Relaxed structures: Fm-3m KBr(100) on Fm-3m LiH(100)

2 cells of KBr(100) on 5 of LiH(100), with [010] along [01-3]; the film is strained by −3.6% and −3.6% in the plane and +0.5% along its normal. The learned potential PET-MAD placed the film on the substrate, for up to three pairs of terminations. DFT then relaxed up to 6 Å on each side of the interface, with the rest of the substrate held and the rest of the film rigid, and the same atoms of each slab alone.

The interface (12 Br, 45 H, 12 K and 45 Li atoms), relaxed in r2SCAN+rVV10:
114
Lattice="2.822 5.6441 0 -5.6441 2.822 0 0 0 50.4" pbc="T T F"
H -1.411 1.412 7.555
Li -2.823 2.821 7.618
Li -0.001 2.821 7.618
H -4.233 4.234 7.555
H -1.411 4.234 7.555
H 1.411 4.234 7.555
Li -2.823 5.643 7.618
Li -0.001 5.643 7.618
Li 2.821 5.643 7.618
H -1.411 7.056 7.555
Li -1.413 1.412 9.538
H -5.643 2.823 9.542
H -2.821 2.823 9.542
H 0.001 2.823 9.542
Li -4.235 4.234 9.538
Li -1.413 4.234 9.538
Li 1.409 4.234 9.538
H -2.821 5.645 9.542
H 0.001 5.645 9.542
Li -1.413 7.056 9.538
Li 0 0 11.52
H -1.411 1.411 11.52
Li -2.822 2.822 11.52
Li 0 2.822 11.52
H -4.233 4.233 11.52
H -1.411 4.233 11.52
H 1.411 4.233 11.52
Li -2.822 5.644 11.52
Li 0 5.644 11.52
H -1.411 7.055 11.52
H 0 0 13.516
Li -1.411 1.411 13.516
H -2.822 2.822 13.516
H 0 2.822 13.516
Li -4.233 4.233 13.516
Li -1.411 4.233 13.516
Li 1.411 4.233 13.516
H -2.822 5.644 13.516
H 0 5.644 13.516
Li -1.411 7.055 13.516
Li 0 0 15.511
H -1.411 1.411 15.511
Li -2.822 2.822 15.511
Li 0 2.822 15.511
H -4.233 4.233 15.511
H -1.411 4.233 15.511
H 1.411 4.233 15.511
Li -2.822 5.644 15.511
Li 0 5.644 15.511
H -1.411 7.055 15.511
H 0 0 17.507
Li -1.411 1.411 17.507
H -2.822 2.822 17.507
H 0 2.822 17.507
Li -4.233 4.233 17.507
Li -1.411 4.233 17.507
Li 1.411 4.233 17.507
H -2.822 5.644 17.507
H 0 5.644 17.507
Li -1.411 7.055 17.507
H -1.411 1.41 19.495
Li -2.817 2.818 19.488
Li -0.004 2.826 19.489
H -4.233 4.233 19.487
H -1.409 4.234 19.495
H 1.41 4.234 19.496
Li -2.818 5.648 19.488
Li 0.001 5.644 19.493
Li 2.818 5.64 19.489
H -1.41 7.054 19.495
Li -4.234 4.235 21.432
Li -1.431 1.399 21.487
H -2.814 2.807 21.462
H -0.005 2.837 21.472
Li -1.385 4.242 21.487
Li 1.4 4.256 21.489
H 0.001 5.642 21.503
H 2.807 5.638 21.468
H -2.808 5.651 21.467
Li -1.401 7.032 21.485
H -4.228 4.232 23.294
Li -2.864 2.842 23.361
Li 0.045 2.795 23.395
Li -5.616 2.867 23.382
Li -2.841 5.602 23.376
H -1.39 1.445 23.548
H -1.44 4.195 23.547
H -1.444 7.082 23.531
H 1.448 4.209 23.564
Li -0.007 5.648 23.732
K -1.519 2.848 26.472
Br -4.348 4.252 26.531
Br -0.095 5.664 26.519
K -2.924 7.067 26.481
Br -1.524 2.85 29.769
K -4.347 4.258 29.773
K -0.106 5.67 29.777
Br -2.93 7.077 29.773
K -1.523 2.849 33.06
Br -4.345 4.26 33.06
Br -0.112 5.671 33.06
K -2.934 7.082 33.06
Br -1.523 2.849 36.351
K -4.345 4.26 36.351
K -0.112 5.671 36.351
Br -2.934 7.082 36.351
K -1.514 2.85 39.645
Br -4.337 4.261 39.636
Br -0.104 5.671 39.636
K -2.925 7.083 39.645
Br -1.52 2.844 42.943
K -4.341 4.254 42.916
K -0.108 5.665 42.916
Br -2.931 7.077 42.943

The strained slab of Fm-3m KBr(100) alone (12 Br and 12 K atoms), relaxed in r2SCAN+rVV10:
24
Lattice="2.822 5.6441 0 -5.6441 2.822 0 0 0 30.24" pbc="T T F"
K -1.516 2.863 6.925
Br -4.351 4.25 6.874
Br -0.112 5.686 6.903
K -2.945 7.073 6.906
Br -1.53 2.854 10.197
K -4.354 4.262 10.182
K -0.121 5.675 10.199
Br -2.946 7.083 10.19
K -1.53 2.853 13.483
Br -4.352 4.264 13.483
Br -0.119 5.676 13.483
K -2.941 7.087 13.483
Br -1.53 2.853 16.774
K -4.352 4.264 16.774
K -0.119 5.676 16.774
Br -2.941 7.087 16.774
K -1.52 2.855 20.068
Br -4.344 4.265 20.059
Br -0.111 5.676 20.059
K -2.932 7.088 20.068
K -4.348 4.259 23.339
K -0.115 5.67 23.339
Br -1.527 2.849 23.366
Br -2.938 7.082 23.366
